Relaxed crystal structures

CaScO2Cl (C2/m), relaxed in HSE06:
{"group": "C2/m", "cell": {"a": 10.85, "b": 3.891, "c": 8.544, "beta": 103.92}, "sites": [["Ca", "4i", 0.1154, 0, 0.2942], ["Sc", "4i", 0.3643, 0, 0.011], ["O", "4i", 0.184, 0, 0.0562], ["O", "4i", 0.4671, 0, 0.832], ["Cl", "4i", 0.1649, 0, 0.6298]]}

CaBiO2Cl (P21/m), relaxed in HSE06:
{"group": "P2_1/m", "cell": {"a": 7.764, "b": 4.044, "c": 6.646, "beta": 106.46}, "sites": [["Ca", "2e", 0.9143, 0.25, 0.1717], ["Bi", "2e", 0.4153, 0.25, 0.1757], ["O", "2e", 0.6, 0.25, 0.9743], ["O", "2e", 0.1444, 0.25, 0.0149], ["Cl", "2e", 0.2045, 0.25, 0.5511]]}

PbBiO2Cl (Cmcm), relaxed in HSE06:
{"group": "Cmcm", "cell": {"a": 5.649, "b": 12.603, "c": 5.582}, "sites": [["Pb", "4c", 0, 0.3944, 0.25], ["Bi", "4c", 0, 0.0866, 0.25], ["O", "8e", 0.2353, 0, 0], ["Cl", "4c", 0, 0.7449, 0.25]]}

BiCdO2Cl (P21/m), relaxed in HSE06:
{"group": "P2_1/m", "cell": {"a": 7.584, "b": 4.172, "c": 6.241, "beta": 98.06}, "sites": [["Cd", "2e", 0.8958, 0.25, 0.1506], ["Bi", "2e", 0.3985, 0.25, 0.1847], ["O", "2e", 0.5931, 0.25, 0.9554], ["O", "2e", 0.1468, 0.25, -0.0046], ["Cl", "2e", 0.802, 0.25, 0.521]]}

TlPbO2Cl (P21/m), relaxed in HSE06:
{"group": "P2_1/m", "cell": {"a": 7.954, "b": 4.217, "c": 7.146, "beta": 86.1}, "sites": [["Tl", "2e", 0.8575, 0.25, 0.106], ["Pb", "2e", 0.3802, 0.25, 0.1851], ["O", "2e", 0.6214, 0.25, 0.9752], ["O", "2e", 0.125, 0.25, 1.0194], ["Cl", "2e", 0.7752, 0.25, 0.4437]]}

AgPbO2Cl (Cmcm), relaxed in HSE06:
{"group": "Cmcm", "cell": {"a": 5.643, "b": 12.179, "c": 5.664}, "sites": [["Pb", "4c", 0, 0.3717, 0.25], ["Ag", "4c", 0, 0.0144, 0.25], ["O", "8e", 0.2444, 0, 0], ["Cl", "4c", 0, 0.7496, 0.25]]}

TlCdO2Cl (C2/m), relaxed in HSE06:
{"group": "C2/m", "cell": {"a": 11.759, "b": 4.029, "c": 7.729, "beta": 97.99}, "sites": [["Cd", "4i", 0.0865, 0, 0.3003], ["Tl", "4i", 0.3646, 0, 0.0561], ["O", "4i", 0.183, 0, 0.0687], ["O", "4i", 0.4673, 0, 0.8103], ["Cl", "4i", 0.1485, 0, 0.6212]]}

TlHgO2Cl (C2/m), relaxed in HSE06:
{"group": "C2/m", "cell": {"a": 11.775, "b": 4.063, "c": 7.856, "beta": 100.03}, "sites": [["Hg", "4i", 0.109, 0, 0.3097], ["Tl", "4i", 0.3676, 0, 0.0549], ["O", "4i", 0.1855, 0, 0.0652], ["O", "4i", 0.4616, 0, 0.8135], ["Cl", "4i", 0.1517, 0, 0.6235]]}

TlHgO2Cl (C2/m), relaxed in HSE06:
{"group": "C2/m", "cell": {"a": 12.764, "b": 3.763, "c": 9.059, "beta": 115.44}, "sites": [["Tl", "4i", 0.141, 0, 0.2693], ["Hg", "4i", 0.3693, 0, 0.1429], ["O", "4i", 0.1976, 0, 0.0847], ["O", "4i", 0.4577, 0, 0.7874], ["Cl", "4i", 0.159, 0, 0.5619]]}

TlHgO2Cl (C2/m), relaxed in HSE06:
{"group": "C2/m", "cell": {"a": 11.915, "b": 4.077, "c": 8.734, "beta": 113.34}, "sites": [["Hg", "4i", 0.018, 0, 0.2837], ["Tl", "4i", 0.6577, 0, 0.0606], ["O", "4i", 0.8341, 0, 0.0139], ["O", "4i", 0.4691, 0, 0.8149], ["Cl", "4i", 0.1614, 0, 0.6052]]}

TlCdO2Cl (C2/m), relaxed in HSE06:
{"group": "C2/m", "cell": {"a": 11.827, "b": 4.031, "c": 8.678, "beta": 112.31}, "sites": [["Cd", "4i", 0.0085, 0, 0.2834], ["Tl", "4i", 0.656, 0, 0.0603], ["O", "4i", 0.8377, 0, 0.0359], ["O", "4i", 0.4668, 0, 0.814], ["Cl", "4i", 0.1592, 0, 0.5916]]}

TlHgO2Cl (C2/m), relaxed in HSE06:
{"group": "C2/m", "cell": {"a": 12.713, "b": 3.582, "c": 11.72, "beta": 129.28}, "sites": [["Hg", "2a", 0, 0, 0], ["Hg", "2d", 0, 0.5, 0.5], ["Tl", "4i", 0.1807, 0, 0.8336], ["O", "4i", 0.833, 0, 0.9882], ["O", "4i", 0.5581, 0, 0.7026], ["Cl", "4i", 0.3011, 0, 0.7238]]}

TlCdO2Cl (P21/m), relaxed in HSE06:
{"group": "P2_1/m", "cell": {"a": 7.637, "b": 4.276, "c": 6.49, "beta": 100.86}, "sites": [["Cd", "2e", 0.8729, 0.25, 0.0969], ["Tl", "2e", 0.4201, 0.25, 0.1679], ["O", "2e", 0.5846, 0.25, 0.9086], ["O", "2e", 0.1432, 0.25, 1.0258], ["Cl", "2e", 0.7195, 0.25, 0.4326]]}

TlPbO2Cl (C2/m), relaxed in HSE06:
{"group": "C2/m", "cell": {"a": 11.668, "b": 3.976, "c": 9.113, "beta": 97.89}, "sites": [["Pb", "4i", 0.1147, 0, 0.2825], ["Tl", "4i", 0.3657, 0, 0.0594], ["O", "4i", 0.1816, 0, 0.058], ["O", "4i", 0.4635, 0, 0.8384], ["Cl", "4i", 0.1645, 0, 0.6849]]}

TlCdO2Cl (C2/m), relaxed in HSE06:
{"group": "C2/m", "cell": {"a": 16.288, "b": 3.462, "c": 6.707, "beta": 101.91}, "sites": [["Cd", "4i", 0.1237, 0, 0.8129], ["Tl", "4i", 0.3245, 0, 0.6737], ["O", "4i", 0.1769, 0, 0.1285], ["O", "4i", 0.1806, 0, 0.5523], ["Cl", "4i", 0.5072, 0, 0.7519]]}

TlCdO2Cl (C2/m), relaxed in HSE06:
{"group": "C2/m", "cell": {"a": 13.374, "b": 3.735, "c": 7.609, "beta": 104.62}, "sites": [["Tl", "4i", 0.0924, 0, 0.2623], ["Cd", "4i", 0.3472, 0, 0.1185], ["O", "4i", 0.1716, 0, 0.0538], ["O", "4i", 0.4847, 0, 0.7661], ["Cl", "4i", 0.1695, 0, 0.6091]]}
